Relaxed crystal structures

P3N3Cl3F3 (Cmc21), relaxed in r2SCAN+D4:
{"group": "Cmc2_1", "cell": {"a": 12.465, "b": 9.333, "c": 7.523}, "sites": [["P", "4a", 0, 0.1647, 0], ["P", "8b", 0.1103, 0.3084, 0.26], ["N", "4a", 0, 0.3623, 0.3389], ["N", "8b", 0.1084, 0.2009, 0.0979], ["Cl", "4a", 0, 0.243, 0.7541], ["Cl", "8b", 0.2062, 0.4728, 0.2077], ["F", "4a", 0, 0.0026, 0.9581], ["F", "8b", 0.1739, 0.236, 0.4115]]}

C3PN3 (R3c), relaxed in r2SCAN+D4:
{"group": "R3c", "cell": {"a": 8.35, "c": 12.998}, "sites": [["P", "6a", 0, 0, 0.25], ["C", "18b", 0.1878, 0.0098, 0.1781], ["N", "18b", 0.3174, 0.0201, 0.14]]}

NH4PBr4 (C2/m), relaxed in r2SCAN+D4:
{"group": "C2/m", "cell": {"a": 8.148, "b": 9.178, "c": 12.499, "beta": 101.09}, "sites": [["N", "4g", 0, 0.24, 0], ["H", "8j", 0.0897, 0.1744, 0.0459], ["H", "8j", 0.9449, 0.3071, 0.0492], ["Br", "4i", 0.2955, 0, 0.1082], ["P", "4i", 0.6204, 0, 0.3413], ["Br", "8j", 0.7412, 0.1887, 0.2708], ["Br", "4i", 0.7605, 0, 0.5131]]}

NH4H2PBr2 (C2/m), relaxed in r2SCAN+D4:
{"group": "C2/m", "cell": {"a": 8.427, "b": 8.355, "c": 8.792, "beta": 79.18}, "sites": [["N", "4g", 0, 0.2467, 0], ["H", "8j", 0.0572, 0.1755, 0.0688], ["H", "8j", 0.9156, 0.3181, 0.0686], ["Br", "4i", 0.2183, 0, 0.1934], ["P", "4i", 0.2364, 0, 0.5197], ["H", "8j", 0.3514, 0.1218, 0.4692], ["Br", "4i", 0.2936, 0, 0.7714]]}

NH4H2PCl2 (C2/m), relaxed in r2SCAN+D4:
{"group": "C2/m", "cell": {"a": 8.125, "b": 7.999, "c": 8.335, "beta": 79.78}, "sites": [["N", "4g", 0, 0.2467, 0], ["H", "8j", 0.0606, 0.1724, 0.0722], ["H", "8j", 0.9132, 0.3215, 0.0721], ["Cl", "4i", 0.221, 0, 0.1904], ["P", "4i", 0.2383, 0, 0.5228], ["H", "8j", 0.356, 0.1273, 0.4674], ["Cl", "4i", 0.2961, 0, 0.7669]]}

NH4HPCl3 (P-1), relaxed in r2SCAN+D4:
{"group": "P-1", "cell": {"a": 5.404, "b": 6.068, "c": 10.802, "alpha": 118.52, "beta": 99.77, "gamma": 83.29}, "sites": [["N", "2i", 0.7629, 0.2246, -0.0438], ["H", "2i", 0.9396, 0.261, 0.0145], ["H", "2i", 0.6276, 0.2766, 0.0236], ["H", "2i", 0.7318, 0.3272, 0.9012], ["H", "2i", 0.7491, 0.0351, 0.8894], ["H", "2i", 0.1257, 0.7208, 0.424], ["Cl", "2i", 0.3104, 0.3506, 0.1425], ["P", "2i", 0.9037, 0.5923, 0.3452], ["Cl", "2i", 0.7899, 0.839, 0.2592], ["Cl", "2i", 0.7053, 0.746, 0.5192]]}

NH4HPBr3 (P-1), relaxed in r2SCAN+D4:
{"group": "P-1", "cell": {"a": 5.685, "b": 6.156, "c": 11.197, "alpha": 115.39, "beta": 100.8, "gamma": 82.3}, "sites": [["N", "2i", 0.77, 0.2454, 0.9726], ["H", "2i", 0.9403, 0.2726, 0.0268], ["H", "2i", 0.644, 0.2909, 0.0364], ["H", "2i", 0.737, 0.3517, 0.9199], ["H", "2i", 0.7546, 0.0662, 0.909], ["H", "2i", 0.12, 0.729, 0.4173], ["Br", "2i", 0.3237, 0.3404, 0.1532], ["P", "2i", 0.9144, 0.5984, 0.3437], ["Br", "2i", 0.7785, 0.8619, 0.2483], ["Br", "2i", 0.713, 0.7408, 0.5203]]}

NH4H2PBr2 (P21/m), relaxed in r2SCAN+D4:
{"group": "P2_1/m", "cell": {"a": 6.675, "b": 5.529, "c": 9.187, "beta": 103.3}, "sites": [["N", "2e", 0.2381, 0.25, 0.3836], ["H", "2e", 0.1273, 0.25, 0.2856], ["H", "2e", 0.3838, 0.25, 0.3637], ["H", "4f", 0.2215, 0.098, 0.4449], ["H", "4f", 0.3598, 0.5621, 0.9026], ["P", "2e", 0.7853, 0.25, 0.1029], ["Br", "2e", 0.7459, 0.25, 0.4089], ["Br", "2e", 0.7518, 0.25, 0.8437]]}

NH4PF4 (C2/m), relaxed in r2SCAN+D4:
{"group": "C2/m", "cell": {"a": 7.125, "b": 7.14, "c": 10.922, "beta": 119.95}, "sites": [["N", "4g", 0, 0.2485, 0], ["H", "8j", 0.1318, 0.1634, 0.0618], ["H", "8j", 0.96, 0.3337, 0.0602], ["F", "4i", 0.3331, 0, 0.1083], ["P", "4i", 0.6244, 0, 0.379], ["F", "8j", 0.7037, 0.166, 0.3193], ["F", "4i", 0.8313, 0, 0.5324]]}

NH4HPCl3 (P21), relaxed in r2SCAN+D4:
{"group": "P2_1", "cell": {"a": 5.896, "b": 5.375, "c": 10.187, "beta": 77.58}, "sites": [["N", "2a", 0.2673, 0.805, 0.9744], ["H", "2a", 0.2394, 0.9636, 0.0333], ["H", "2a", 0.242, 0.6488, 0.035], ["H", "2a", 0.4359, 0.8058, 0.9191], ["H", "2a", 0.1499, 0.8019, 0.9125], ["H", "2a", 0.2963, 0.0778, 0.4064], ["Cl", "2a", 0.1847, 0.3034, 0.1502], ["P", "2a", 0.2405, 0.8576, 0.3437], ["Cl", "2a", 0.5814, 0.8085, 0.2318], ["Cl", "2a", 0.2495, 0.6318, 0.5081]]}

NH4HPCl3 (C2/m), relaxed in r2SCAN+D4:
{"group": "C2/m", "cell": {"a": 10.507, "b": 13.581, "c": 4.837, "beta": 114.51}, "sites": [["Cl", "4g", 0, 0.1362, 0], ["P", "4i", 0.1659, 0, -0.1504], ["Cl", "8j", 0.298, 0.1196, -0.1698], ["H", "4i", 0.2284, 0, 0.1705], ["N", "4h", 0, 0.2787, 0.5], ["H", "8j", 0.0146, 0.234, 0.3409], ["H", "8j", 0.0856, 0.3216, 0.6114]]}

NH4HPCl3 (P21), relaxed in r2SCAN+D4:
{"group": "P2_1", "cell": {"a": 5.423, "b": 5.672, "c": 10.334, "beta": 101.06}, "sites": [["N", "2a", 0.7444, 0.246, 0.9881], ["H", "2a", 0.9228, 0.2445, 0.0459], ["H", "2a", 0.6115, 0.2481, 0.0477], ["H", "2a", 0.7242, 0.3954, 0.9298], ["H", "2a", 0.7202, 0.0967, 0.9296], ["H", "2a", 0.1583, 0.5031, 0.397], ["Cl", "2a", 0.3062, 0.2479, 0.1581], ["P", "2a", 0.921, 0.4131, 0.3355], ["Cl", "2a", 0.8328, 0.7128, 0.2153], ["Cl", "2a", 0.7458, 0.4989, 0.4914]]}
